Relaxed structures from a DFT study of these cases:
- an O vacancy with added N near the interface of amorphous HfO2 on amorphous In3GaZn2O8
- an O vacancy near the interface of amorphous HfO2 on amorphous In3GaZn2O8

They can include metastable forms and reference structures, such as a clean host or a free molecule. Learned potentials proposed many of the starting structures, and made any amorphous part.

A periodic cell (Ga10Hf40In30NO159Zn20, net moment 1 μB), relaxed in r2SCAN:
260
Lattice="11 0 0 0 11 0 0 0 26.6804" pbc="T T T"
N 7.843 1.322 0.005
O 4.288 5.741 0.339
In 1.699 9.266 0.314
O 5.152 10.85 0.427
Zn 6.03 1.606 0.705
O 3.455 8.259 0.719
Ga 0.803 4.099 0.751
O 10.449 5.393 0.916
In 9.649 1.839 1.024
O 0.299 7.824 1.154
O 6.928 5.171 1.45
Zn 6.815 7.218 1.425
O 7.522 9.812 1.371
O 8.757 7.321 1.591
In 9.643 9.365 1.795
O 0.521 2.631 1.915
Zn 5.497 3.899 2.041
O 1.864 5.069 2.025
In 4.809 9.508 2.002
O 0.738 10.244 1.952
In 1.912 1.01 2.066
In 3.607 6.501 2.124
O 3.483 2.293 2.447
In 8.804 5.239 2.357
Ga 0.675 6.487 2.424
O 9.3 0.372 2.538
Zn 7.325 0.265 2.661
O 6.229 2.106 2.668
O 5.363 7.594 2.75
O 9.087 3.191 2.815
O 3.162 10.462 2.964
O 2.077 7.378 3.275
Zn 2.943 3.83 3.409
O 4.563 4.995 3.398
O 5.776 10.566 3.624
Zn 4.464 1.089 3.667
O 10.476 5.888 3.676
In 1.589 9.294 3.77
O 10.279 9.07 3.908
Zn 7.641 2.507 3.955
In 10.934 3.428 3.997
O 0.682 1.325 4.256
O 7.886 5.611 4.266
In 9.974 0.122 4.563
In 5.765 6.474 4.614
In 9.232 7.367 4.693
O 7.987 0.647 4.913
O 1.798 3.858 4.946
O 7.255 8.028 4.906
O 3.568 1.347 5.373
In 6.625 9.856 5.422
O 7.051 3.073 5.704
O 9.775 3.684 5.687
O 3.848 6.856 5.725
O 1.881 9.153 5.827
Ga 8.066 4.645 5.879
In 1.602 1.427 6.173
In 2.606 5.245 6.3
O 6.273 5.451 6.361
O 4.75 9.67 6.432
O 10.748 0.102 6.528
O 9.88 7.995 6.562
Ga 3.397 8.399 6.614
Ga 4.248 0.422 6.806
In 7.644 1.413 6.944
Zn 5.479 3.551 6.89
Zn 0.324 9.214 6.977
O 7.518 10.345 7.236
O 5.576 1.529 7.403
O 3.792 4.152 7.548
O 8.773 5.372 7.46
O 0.979 5.589 7.483
In 10.536 4.03 7.697
O 2.72 0.406 7.81
O 0.859 2.354 7.928
Ga 9.111 7.121 7.943
O 9.069 2.316 8.101
Zn 6.437 6.034 8.153
O 2.967 8.085 8.428
In 10.363 0.603 8.564
O 6.352 4.036 8.799
O 7.51 7.6 8.751
O 0.544 9.757 8.877
Zn 1.383 6.71 9.017
In 7.043 9.722 9.139
O 10.365 7.042 9.289
Zn 5.41 1.299 9.404
Zn 2.113 2.069 9.379
In 2.665 9.972 9.425
In 4.357 4.438 9.594
O 4.917 10.383 9.611
O 7.275 1.131 9.733
O 9.097 10.034 9.745
In 8.018 3.327 9.777
O 10.023 4.258 9.811
O 5.326 6.39 9.761
O 4.001 2.434 9.907
O 2.676 5.642 10.193
Ga 10.526 8.796 10.281
O 10.454 1.239 10.516
O 2.294 0.526 10.723
In 3.738 7.373 10.659
O 1.28 7.891 10.749
Ga 9.772 5.925 10.797
In 6.981 7.073 11.046
O 1.654 3.02 11.183
O 7.978 5.266 11.175
O 6.589 9.098 11.16
In 8.577 0.563 11.272
O 9.137 7.673 11.348
In 10.615 3.062 11.634
O 3.469 9.162 11.589
Ga 5.097 10.132 11.593
O 8.496 2.692 11.783
Zn 0.77 0.385 11.856
In 3.556 1.946 11.952
O 4.053 4.089 12.079
In 2.044 4.857 12.084
O 10.829 9.688 12.074
O 5.413 0.894 12.245
O 10.863 5.259 12.175
O 5.247 6.821 12.464
In 1.37 8.339 12.798
Zn 8.083 4.241 12.917
O 8.062 10.677 13.041
In 9.128 8.789 13.125
O 10.795 1.492 13.155
Ga 4.982 5.156 13.218
O 2.268 6.485 13.436
O 2.586 0.979 13.558
O 5.179 9.85 13.664
O 6.402 4.157 13.765
O 1.212 3.896 13.932
O 10.685 7.56 13.928
O 7.669 7.656 14.014
Zn 5.81 8.023 13.957
Hf 6.352 0.411 14.21
O 9.258 4.629 14.397
Hf 0.068 5.643 14.385
Zn 3.368 10.369 14.357
Zn 9.773 0.706 14.696
Hf 1.171 2.035 14.685
O 2.248 8.77 14.711
O 4.324 5.312 14.971
O 5.209 1.941 15.067
O 8.066 0.429 15.398
Hf 3.114 6.96 15.383
O 0.47 10.93 15.384
Zn 8.301 6.716 15.527
O 10.422 2.413 15.672
Hf 5.824 3.911 15.734
O 4.882 7.973 15.673
O 1.521 5.832 15.945
O 2.463 2.389 16.213
O 5.83 10.76 16.164
O 7.494 2.818 16.347
O 10.025 5.98 16.257
O 3.105 10.74 16.306
Hf 9.268 3.888 16.398
O 6.959 5.458 16.36
Hf 1.36 9.736 16.663
Hf 4.338 1.231 16.826
O 7.641 7.952 17.026
Hf 5.805 8.934 17.192
Hf 7.787 0.936 17.316
O 4.669 3.42 17.322
O 2.506 7.828 17.324
O 10.804 8.301 17.384
O 0.122 4.103 17.6
Hf 0.635 6.43 17.694
O 9.478 10.685 17.652
Hf 2.006 3.323 17.899
O 8.624 4.647 18.196
O 5.932 1.281 18.295
O 9.23 2.071 18.251
Hf 7.078 6.016 18.329
Hf 9.032 8.812 18.322
O 5.303 7.382 18.422
O 4.494 9.889 18.542
O 7.223 10.035 18.522
O 1.293 10.663 18.48
O 3.358 1.895 18.67
O 2.184 5.162 18.754
O 0.89 2.131 19.115
Hf 10.483 0.554 19.222
O 5.982 4.814 19.341
Hf 3.587 8.134 19.346
Hf 5.224 3.003 19.42
Hf 10.043 3.662 19.417
O 10.673 5.855 19.515
O 8.348 7.183 19.473
O 1.464 7.699 19.743
O 10 9.476 20.002
Hf 5.908 10.702 20.041
Hf 2.501 0.665 20.079
O 6.824 2.424 20.464
O 4.512 1.03 20.725
O 9.819 1.921 20.687
O 8.704 4.5 20.707
Hf 1.517 5.758 20.655
O 3.61 6.588 20.674
O 2.72 9.689 20.728
O 5.111 9.05 20.936
O 0.637 0.171 21.007
O 0.463 3.974 21.05
O 4.277 3.679 21.137
Hf 9.295 6.336 21.128
Hf 0.703 9.062 21.187
O 7.345 10.668 21.408
O 2.288 1.914 21.718
Hf 7.484 3.475 21.941
O 0.094 6.961 21.894
Hf 0.293 2.122 22.08
O 8.011 7.587 22.073
Hf 4.375 5.474 22.219
O 6.395 5.178 22.365
O 2.247 5.604 22.55
Hf 3.911 9.114 22.583
Hf 8.216 9.489 22.645
Hf 4.126 2.142 22.65
O 1.965 8.536 22.82
O 10.231 9.374 22.802
O 4.143 0.027 23.124
O 8.844 5.352 23.074
O 6.192 2.328 23.194
O 8.951 2.579 23.177
O 4.804 7.328 23.272
O 4.054 4.032 23.648
O 0.605 0.659 23.747
O 0.455 3.232 23.811
Hf 7.221 6.546 23.772
Hf 1.338 6.852 23.83
O 7.232 8.606 24.23
O 8.623 10.861 24.257
Hf 7.572 1.635 24.517
Hf 9.749 4.168 24.504
O 3.255 1.866 24.614
Hf 10.525 10.208 24.706
O 3.782 9.164 24.839
O 6.146 0.181 24.886
O 10.892 5.905 24.895
O 5.73 5.748 25.004
O 2.789 6.258 25.05
Hf 4.106 0.091 25.262
Hf 1.168 1.877 25.299
O 0.605 8.484 25.265
O 7.992 3.467 25.35
O 8.348 6.221 25.502
Hf 3.864 4.266 25.634
Hf 4.453 7.339 25.589
Hf 7.193 9.774 26.034
O 10.829 0.533 26.219
O 10.584 3.124 26.179
O 9.249 9.091 26.164
O 2.134 3.53 26.287
Zn 6.857 4.724 26.266
Hf 9.973 7.084 26.352
O 2.388 0.284 26.491
O 6.068 8.181 26.567
O 5.262 3.244 26.675

A periodic cell (Ga10Hf40In30NO159Zn20, net moment 1 μB), relaxed in r2SCAN:
260
Lattice="11 0 0 0 11 0 0 0 26.6804" pbc="T T T"
O 4.338 5.737 0.322
In 1.722 9.253 0.27
O 5.096 0.001 0.5
Ga 0.832 4.091 0.738
O 3.473 8.262 0.724
O 10.503 5.398 0.921
In 9.63 1.876 1.015
Zn 5.044 1.866 1.091
O 0.4 7.787 1.129
O 7.011 5.289 1.417
Zn 6.903 7.388 1.43
O 7.386 9.614 1.498
O 8.852 7.336 1.586
In 9.602 9.388 1.801
O 0.571 2.615 1.91
O 0.694 10.214 1.906
In 1.869 0.954 1.99
O 1.937 5.047 1.984
In 4.871 9.501 1.959
In 3.654 6.501 2.106
Zn 7.234 0.393 2.278
O 3.564 2.153 2.425
Zn 5.923 4.109 2.44
In 8.879 5.267 2.354
Ga 0.726 6.453 2.408
O 9.237 0.383 2.525
O 6.451 2.266 2.474
O 9.143 3.207 2.805
O 5.378 7.599 2.763
O 3.127 10.403 2.927
Zn 3.025 3.799 3.299
O 2.113 7.334 3.293
O 4.604 5.01 3.458
O 5.783 10.715 3.542
O 10.507 5.915 3.676
In 1.531 9.242 3.704
Zn 4.23 0.842 3.839
O 10.267 9.073 3.896
Zn 7.729 2.422 3.979
In 10.989 3.4 4.008
O 7.883 5.626 4.247
O 0.681 1.288 4.268
In 9.942 0.116 4.535
In 5.765 6.579 4.664
In 9.235 7.373 4.684
O 1.858 3.947 4.797
O 7.277 8.1 4.878
O 7.998 0.693 4.966
In 6.634 9.948 5.328
O 3.489 1.353 5.486
O 7.036 3.1 5.684
O 9.783 3.668 5.661
O 3.832 6.916 5.674
O 1.842 9.298 5.758
Ga 8.074 4.653 5.867
In 1.531 1.18 6.231
In 2.601 5.275 6.223
O 4.734 9.718 6.328
O 6.302 5.514 6.37
O 10.66 0.043 6.527
Ga 3.35 8.473 6.525
O 9.89 7.946 6.565
Ga 4.245 0.42 6.902
Zn 5.482 3.596 6.876
In 7.613 1.434 6.976
Zn 0.319 9.174 6.984
O 7.447 10.358 7.216
O 5.55 1.58 7.421
O 3.808 4.24 7.508
O 8.801 5.324 7.46
O 0.999 5.546 7.468
In 10.565 3.991 7.678
O 2.717 0.31 7.894
O 0.842 2.27 7.925
Ga 9.131 7.063 7.949
O 9.067 2.331 8.093
Zn 6.352 6.068 8.18
O 2.835 8.099 8.263
In 10.306 0.583 8.567
O 6.321 4.085 8.806
O 7.522 7.563 8.757
O 0.489 9.765 8.864
Zn 1.459 6.731 8.97
In 7.014 9.683 9.104
O 10.404 7.027 9.289
Zn 5.402 1.314 9.429
Zn 2.12 1.948 9.356
In 2.63 9.806 9.516
In 4.3 4.468 9.562
O 4.954 10.382 9.597
O 7.271 1.198 9.707
O 9.045 10.032 9.735
In 8.004 3.361 9.758
O 10.035 4.247 9.803
O 5.26 6.436 9.827
O 3.974 2.448 9.888
O 2.634 5.652 10.232
Ga 10.503 8.802 10.258
O 10.423 1.207 10.521
O 2.304 0.461 10.736
O 1.333 8.021 10.706
Ga 9.79 5.913 10.783
In 6.997 7.069 11.008
In 3.742 7.207 11.099
O 1.642 2.968 11.192
O 7.993 5.263 11.168
O 6.636 9.101 11.176
In 8.522 0.566 11.255
O 9.155 7.665 11.336
In 10.594 3.038 11.594
O 3.532 9.164 11.607
Ga 5.138 10.134 11.571
Zn 0.757 0.39 11.848
O 8.482 2.694 11.771
In 3.55 1.927 11.933
O 4.047 4.084 12.087
In 2.019 4.798 12.109
O 10.799 9.697 12.075
O 5.424 0.899 12.231
O 10.859 5.248 12.181
O 5.379 6.777 12.54
In 1.341 8.357 12.786
Zn 8.042 4.22 12.904
In 9.125 8.801 13.105
O 8.068 10.705 13.052
O 10.806 1.512 13.153
O 2.574 6.598 13.193
Ga 4.974 5.114 13.259
O 2.597 0.998 13.568
O 5.202 9.863 13.678
O 6.388 4.109 13.797
O 10.707 7.516 13.877
O 1.219 3.935 13.96
Zn 5.862 8.054 13.989
O 7.714 7.699 14.065
Hf 6.351 0.434 14.219
Zn 3.374 10.374 14.334
O 9.193 4.601 14.411
Hf 10.969 5.601 14.381
Zn 9.765 0.722 14.675
Hf 1.17 2.038 14.688
O 2.233 8.779 14.678
O 4.303 5.306 14.996
O 5.188 1.943 15.091
Hf 3.131 6.999 15.347
O 8.065 0.462 15.401
O 0.467 10.946 15.378
Zn 8.278 6.722 15.569
O 10.421 2.431 15.663
O 4.889 7.987 15.676
Hf 5.803 3.912 15.769
O 1.482 5.923 15.837
O 2.451 2.385 16.223
O 5.843 10.775 16.177
O 9.992 5.968 16.255
O 3.105 10.729 16.287
O 7.467 2.825 16.379
Hf 9.247 3.872 16.426
O 6.926 5.473 16.38
Hf 1.354 9.746 16.664
Hf 4.326 1.217 16.843
O 7.634 7.964 17.043
Hf 5.804 8.952 17.204
Hf 7.777 0.939 17.323
O 4.633 3.429 17.343
O 2.499 7.84 17.291
O 10.794 8.306 17.372
O 0.135 4.128 17.586
Hf 0.641 6.435 17.659
O 9.469 10.701 17.657
Hf 2.019 3.333 17.905
O 9.237 2.101 18.232
O 8.618 4.668 18.207
O 5.927 1.291 18.308
Hf 7.065 6.037 18.346
Hf 9.034 8.825 18.331
O 5.298 7.404 18.43
O 4.482 9.919 18.528
O 7.217 10.046 18.528
O 1.283 10.683 18.469
O 3.351 1.891 18.672
O 2.182 5.199 18.72
O 0.887 2.152 19.114
Hf 10.478 0.581 19.219
O 5.97 4.831 19.346
Hf 5.221 3.014 19.432
Hf 10.046 3.696 19.421
Hf 3.587 8.163 19.357
O 10.673 5.888 19.499
O 8.336 7.206 19.485
O 1.474 7.733 19.738
O 10 9.497 19.998
Hf 5.897 10.722 20.042
Hf 2.489 0.684 20.085
O 6.823 2.448 20.475
Hf 1.519 5.791 20.639
O 4.506 1.056 20.725
O 9.812 1.955 20.685
O 8.709 4.523 20.719
O 3.614 6.601 20.657
O 2.709 9.718 20.732
O 5.084 9.062 20.917
O 0.623 0.196 21.001
O 0.473 4.005 21.036
O 4.266 3.706 21.127
Hf 9.29 6.366 21.134
Hf 0.693 9.086 21.191
O 7.326 10.686 21.401
O 2.278 1.937 21.709
O 0.095 6.994 21.88
Hf 7.48 3.497 21.96
Hf 0.288 2.151 22.077
O 8.017 7.626 22.084
Hf 4.39 5.505 22.208
O 6.405 5.215 22.372
O 2.251 5.646 22.535
Hf 4.125 2.163 22.639
Hf 3.898 9.143 22.586
Hf 8.202 9.532 22.662
O 1.953 8.574 22.823
O 10.216 9.408 22.802
O 4.17 0.045 23.111
O 8.863 5.392 23.071
O 6.172 2.364 23.203
O 8.916 2.612 23.216
O 4.785 7.372 23.273
O 4.03 4.063 23.617
O 0.589 0.68 23.726
O 0.434 3.259 23.807
Hf 7.256 6.59 23.799
Hf 1.342 6.875 23.825
O 7.26 8.655 24.258
O 8.614 10.929 24.254
Hf 9.724 4.216 24.523
Hf 7.527 1.71 24.596
O 3.201 1.851 24.556
Hf 10.505 10.253 24.701
O 6.124 0.201 24.903
O 10.923 5.917 24.906
O 3.745 9.207 24.857
O 5.749 5.793 24.99
O 2.789 6.304 25.054
Hf 4.118 0.132 25.25
O 0.577 8.51 25.248
Hf 1.156 1.907 25.268
O 7.996 3.543 25.378
O 8.396 6.281 25.492
Hf 3.859 4.307 25.592
Hf 4.474 7.378 25.582
Hf 7.245 9.876 26.076
O 10.837 0.576 26.207
O 10.588 3.151 26.189
O 9.268 9.155 26.224
O 2.167 3.509 26.286
Zn 6.758 4.686 26.294
O 5.285 3.141 26.363
Hf 10.022 7.118 26.36
O 2.388 0.316 26.516
N 7.984 0.973 26.645
O 6.029 8.27 26.559

A periodic cell (Ga10Hf40In30NO159Zn20, net moment 1 μB), relaxed in r2SCAN:
260
Lattice="11 0 0 0 11 0 0 0 26.6804" pbc="T T T"
O 4.292 5.759 0.331
In 1.697 9.272 0.3
O 5.153 10.87 0.411
Zn 6.036 1.624 0.695
Ga 0.801 4.114 0.742
O 3.457 8.273 0.702
O 10.44 5.402 0.903
In 9.649 1.856 1.02
O 0.295 7.837 1.144
O 6.935 5.181 1.439
Zn 6.811 7.223 1.413
O 7.505 9.831 1.363
O 8.751 7.334 1.568
In 9.625 9.379 1.781
O 0.529 2.639 1.903
O 0.721 10.272 1.917
In 1.93 1.027 2.003
Zn 5.507 3.909 2.039
O 1.866 5.098 1.995
In 4.817 9.523 1.984
In 3.607 6.521 2.119
O 3.495 2.303 2.445
In 8.806 5.252 2.359
Ga 0.674 6.504 2.418
O 9.285 0.387 2.525
Zn 7.311 0.293 2.653
O 6.245 2.126 2.655
O 5.364 7.611 2.733
O 9.097 3.204 2.812
O 3.155 10.48 2.917
O 2.072 7.409 3.256
Zn 2.948 3.851 3.383
O 4.572 5.012 3.38
O 5.76 10.588 3.612
Zn 4.423 1.079 3.681
O 10.465 5.921 3.663
In 1.562 9.33 3.715
O 10.257 9.085 3.886
Zn 7.64 2.538 3.957
In 10.943 3.418 4.004
O 0.667 1.328 4.266
O 7.879 5.617 4.269
In 9.951 0.132 4.548
In 5.764 6.49 4.606
In 9.226 7.383 4.687
O 7.968 0.669 4.904
O 1.792 3.942 4.886
O 7.253 8.051 4.877
O 3.534 1.321 5.392
In 6.614 9.872 5.405
O 7.04 3.099 5.709
O 9.768 3.689 5.679
O 3.826 6.886 5.653
O 1.858 9.263 5.763
Ga 8.065 4.664 5.892
In 1.571 1.29 6.192
In 2.594 5.279 6.275
O 6.277 5.497 6.373
O 4.745 9.677 6.411
O 10.699 0.072 6.518
Ga 3.357 8.436 6.528
O 9.884 7.969 6.565
Ga 4.24 0.417 6.83
In 7.628 1.424 6.937
Zn 5.477 3.58 6.894
Zn 0.329 9.193 6.972
O 7.503 10.353 7.225
O 5.562 1.548 7.398
O 3.795 4.206 7.531
O 8.785 5.344 7.481
O 0.987 5.568 7.498
In 10.558 4.007 7.684
O 2.726 0.356 7.856
O 0.851 2.303 7.918
Ga 9.127 7.088 7.951
O 9.062 2.321 8.09
Zn 6.359 6.073 8.174
O 2.85 8.088 8.276
In 10.333 0.592 8.553
O 6.324 4.077 8.808
O 7.514 7.582 8.755
O 0.509 9.768 8.859
Zn 1.454 6.744 8.995
In 7.025 9.706 9.119
Zn 2.141 1.963 9.337
O 10.393 7.037 9.295
Zn 5.399 1.3 9.395
In 2.655 9.833 9.476
In 4.315 4.464 9.58
O 4.944 10.373 9.608
O 7.266 1.166 9.716
O 9.066 10.029 9.74
In 8.004 3.345 9.755
O 10.032 4.246 9.804
O 5.27 6.434 9.824
O 3.991 2.443 9.891
O 2.648 5.654 10.239
Ga 10.518 8.805 10.259
O 10.437 1.211 10.51
O 2.313 0.466 10.716
O 1.329 8.006 10.711
Ga 9.789 5.913 10.785
In 7.005 7.074 11.003
In 3.751 7.221 11.078
O 1.655 2.971 11.19
O 7.992 5.261 11.168
O 6.636 9.105 11.182
In 8.543 0.56 11.254
O 9.153 7.663 11.345
In 10.605 3.039 11.585
O 3.523 9.166 11.622
Ga 5.135 10.134 11.577
Zn 0.771 0.388 11.833
O 8.491 2.688 11.765
In 3.559 1.923 11.927
O 4.06 4.081 12.083
In 2.031 4.8 12.109
O 10.812 9.697 12.078
O 5.428 0.893 12.245
O 10.866 5.245 12.179
O 5.381 6.777 12.535
In 1.357 8.358 12.785
Zn 8.05 4.216 12.897
O 10.817 1.507 13.142
In 9.137 8.797 13.109
O 8.084 10.704 13.053
O 2.574 6.593 13.208
Ga 4.986 5.113 13.253
O 2.602 0.988 13.559
O 5.21 9.854 13.684
O 6.398 4.105 13.797
O 10.719 7.516 13.88
O 1.23 3.932 13.959
Zn 5.87 8.046 13.988
O 7.723 7.702 14.074
Hf 6.362 0.424 14.216
Zn 3.381 10.367 14.33
O 9.201 4.602 14.405
Hf 10.982 5.6 14.377
Zn 9.774 0.713 14.661
Hf 1.178 2.033 14.678
O 2.24 8.774 14.688
O 4.313 5.296 14.992
O 5.199 1.933 15.092
Hf 3.142 6.988 15.342
O 8.077 0.453 15.4
O 0.477 10.941 15.376
O 10.428 2.424 15.65
Zn 8.288 6.71 15.565
O 4.899 7.976 15.679
Hf 5.809 3.902 15.765
O 1.494 5.915 15.839
O 2.461 2.367 16.217
O 5.858 10.764 16.18
O 10.004 5.96 16.254
O 3.119 10.716 16.288
O 7.476 2.817 16.377
Hf 9.257 3.863 16.415
O 6.934 5.463 16.377
Hf 1.365 9.737 16.655
Hf 4.338 1.204 16.84
O 7.643 7.951 17.045
Hf 5.816 8.941 17.204
Hf 7.788 0.928 17.319
O 4.634 3.421 17.343
O 2.516 7.828 17.3
O 10.808 8.295 17.369
O 0.152 4.115 17.576
Hf 0.654 6.424 17.656
O 9.482 10.686 17.653
Hf 2.037 3.321 17.897
O 9.255 2.087 18.218
O 8.632 4.654 18.199
O 5.936 1.281 18.304
Hf 7.078 6.02 18.342
Hf 9.046 8.811 18.326
O 5.309 7.389 18.432
O 4.497 9.904 18.536
O 7.232 10.035 18.532
O 1.3 10.667 18.469
O 3.363 1.876 18.672
O 2.195 5.184 18.72
O 0.903 2.141 19.107
Hf 10.497 0.565 19.209
O 5.984 4.811 19.344
Hf 3.592 8.145 19.344
Hf 5.226 2.999 19.428
Hf 10.066 3.676 19.405
O 10.687 5.869 19.494
O 8.354 7.188 19.478
O 1.478 7.715 19.734
O 10.009 9.481 19.999
Hf 5.916 10.713 20.045
Hf 2.506 0.669 20.087
O 6.835 2.43 20.462
Hf 1.527 5.773 20.635
O 4.52 1.043 20.729
O 9.828 1.934 20.667
O 8.723 4.503 20.7
O 3.616 6.593 20.662
O 2.727 9.698 20.728
O 5.114 9.059 20.93
O 0.639 0.18 20.999
O 0.478 3.986 21.033
O 4.272 3.689 21.132
Hf 9.305 6.342 21.122
Hf 0.708 9.07 21.183
O 7.352 10.681 21.408
O 2.29 1.922 21.717
Hf 7.492 3.491 21.935
O 0.104 6.972 21.879
Hf 0.293 2.133 22.072
O 8.022 7.594 22.067
Hf 4.377 5.484 22.216
O 6.397 5.19 22.354
O 2.249 5.617 22.536
Hf 4.129 2.155 22.649
Hf 3.914 9.124 22.582
Hf 8.224 9.495 22.639
O 1.97 8.546 22.815
O 10.238 9.381 22.795
O 4.146 0.038 23.116
O 8.845 5.358 23.061
O 6.196 2.344 23.184
O 8.959 2.588 23.165
O 4.806 7.339 23.262
O 4.056 4.045 23.645
O 0.604 0.674 23.731
O 0.457 3.25 23.798
Hf 7.222 6.557 23.764
Hf 1.34 6.86 23.822
O 7.234 8.617 24.219
O 8.627 10.87 24.246
Hf 7.576 1.645 24.505
Hf 9.748 4.183 24.498
O 3.254 1.876 24.603
Hf 10.527 10.222 24.699
O 3.784 9.177 24.829
O 6.148 0.192 24.87
O 10.893 5.917 24.886
O 5.731 5.76 24.995
O 2.791 6.269 25.039
Hf 4.109 0.104 25.252
Hf 1.166 1.895 25.283
O 7.991 3.479 25.334
O 0.606 8.497 25.253
O 8.35 6.228 25.486
Hf 3.865 4.282 25.632
Hf 4.456 7.351 25.582
Hf 7.193 9.79 26.024
O 10.831 0.553 26.202
O 10.585 3.138 26.167
O 9.249 9.109 26.156
O 2.136 3.538 26.281
Zn 6.858 4.732 26.258
Hf 9.969 7.095 26.348
O 2.388 0.299 26.481
O 6.069 8.195 26.553
N 7.847 1.335 26.671
O 5.263 3.258 26.664
